Relaxed point defects in Mg3CdS4 (I-42m)

Each is one defect in a periodic cell, named by the atoms that it adds and removes. Nearby atoms may have rearranged, and its site needn't be the most stable one. Unless it was free, the lattice is the bulk crystal's, which may come from another functional.

One Cd vacancy (Cd7Mg24S32), relaxed in r2SCAN+rVV10:
63
Lattice="-11.3941 0 0 0 -11.3941 0 17.0911 17.0911 11.3828" pbc="T T T"
Cd -2.81 -8.573 0.01
Cd -2.87 -2.831 0.035
Mg -5.658 0.021 0.028
Mg -0.032 -0.002 0.008
S -7.105 -1.368 1.392
S 1.429 1.35 1.424
S -7.057 -7.091 1.489
S -1.329 -7.133 1.497
S -4.322 -4.357 1.46
S 1.398 -4.352 1.453
S -1.385 -1.375 1.497
S -4.233 1.368 1.527
Mg 0.274 2.956 2.731
Mg -5.818 -2.922 2.759
Mg -2.82 -5.701 2.853
Mg 2.862 -5.7 2.877
Mg 0.097 -2.802 2.878
Mg 2.83 -0.074 2.909
Mg -5.658 2.84 2.882
Mg -2.904 -0.145 2.958
S -1.468 -4.191 4.203
S -4.459 -1.523 4.164
S 4.209 1.498 4.2
S 4.253 -4.288 4.267
S 1.441 -1.428 4.262
S -4.106 4.154 4.259
S 1.478 4.248 4.302
S -1.626 0.756 4.94
Mg -2.897 -2.726 5.531
Mg 2.831 -2.784 5.611
Cd 5.593 0 5.691
Cd -0.094 5.697 5.691
Cd 5.815 5.697 5.691
Mg 2.831 2.784 5.772
Mg 8.497 2.726 5.851
S -1.626 -0.756 6.443
S 1.441 1.428 7.121
S 4.253 4.288 7.116
S 1.478 7.146 7.081
S 7.288 7.24 7.124
S 6.935 1.523 7.219
S 9.926 4.191 7.18
S 4.209 9.896 7.182
Mg 8.49 11.539 8.424
Mg 11.491 2.802 8.505
Mg 2.862 5.7 8.505
Mg 8.574 5.701 8.53
Mg 5.736 8.554 8.501
Mg 2.83 11.468 8.474
Mg 5.576 2.922 8.624
Mg 11.668 8.438 8.651
S 7.072 4.357 9.923
S 12.792 4.352 9.93
S 4.337 7.091 9.893
S 10.066 7.133 9.885
S 7.161 10.026 9.856
S 10.009 12.769 9.886
S 12.823 10.044 9.958
S 4.289 12.762 9.991
Cd 8.524 14.225 11.348
Cd 8.584 8.573 11.373
Mg 5.736 11.373 11.355
Mg 11.362 11.396 11.375
